LaPt4Al3 (R-3m)

The starting structure is a guess, made by putting other elements into another crystal's structure, and relaxing or resizing it with learned potentials.

Method
The geometry is from r2SCAN (our DFT code, 500 eV cutoff) under symmetry constraints. Values from the hybrid HSE06 (our DFT code) and PBEsol (our DFT code) follow a separate relaxation.

Computing times, on virtual CPUs of a shared AMD EPYC server
Method | k-points | One run
r2SCAN (our DFT code) | 9×9×9 | 70 s on 1 CPU
r2SCAN (VASP) | 9×9×9 | not given
PBEsol (our DFT code) | 9×9×9 | 51 s on 1 CPU
r2SCAN+SOC (our DFT code) | 9×9×9 | 2.3 min on 2 CPUs
r2SCAN-L (VASP) | 9×9×9 | not given
HSE06 (our DFT code) | 7×7×7 | 42 s on 6 CPUs
One run is the wall time to compute the 8-atom cell from scratch, at fixed geometry with those k-points, plus any analysis of its bands, orbitals and charges, which differs between methods.

HSE06 tends to make a metal's bands too wide and its moments too large, so a GGA is often nearer to measurement. The density of states is a broadened average over interpolated bands, and can be 20% or more from the value at the Fermi level itself. The k-mesh alone can make changes of about 3% in the density of states, so its trend here is hardly resolved.

Properties
Formation energy (eV/atom): r2SCAN gives −1.176, HSE06 gives −1.255, PBEsol gives −1.071
Volume per atom (Å³): r2SCAN gives 17.71, HSE06 gives 17.65, PBEsol gives 17.39
Bulk modulus (GPa): HSE06 gives 140, PBEsol gives 143
Density of states at E_F (states/eV per atom): r2SCAN gives 0.25, HSE06 gives 0.24, PBEsol gives 0.29

It has no band gap in r2SCAN. It has none in HSE06 either.

Stability
At 0 K, r2SCAN finds no imaginary vibration at the zone centre.

Structure
The crystal is trigonal (R-3m). Its primitive cell in JSON:
{"lattice_angstrom": [[0.0, 0.0, 4.27], [-0.9918, 3.5624, 2.135], [-8.3115, -3.5935, -2.135]], "species": ["Al", "Al", "Al", "La", "Pt", "Pt", "Pt", "Pt"], "fractional": [[0.5, 0.5, 0.5], [0.2378, 0.2378, 0.7134], [0.7622, 0.7622, 0.2866], [0.0, 0.0, 0.0], [0.1371, 0.1371, 0.4113], [0.8629, 0.8629, 0.5887], [0.407, 0.407, 0.2209], [0.593, 0.593, 0.7791]]}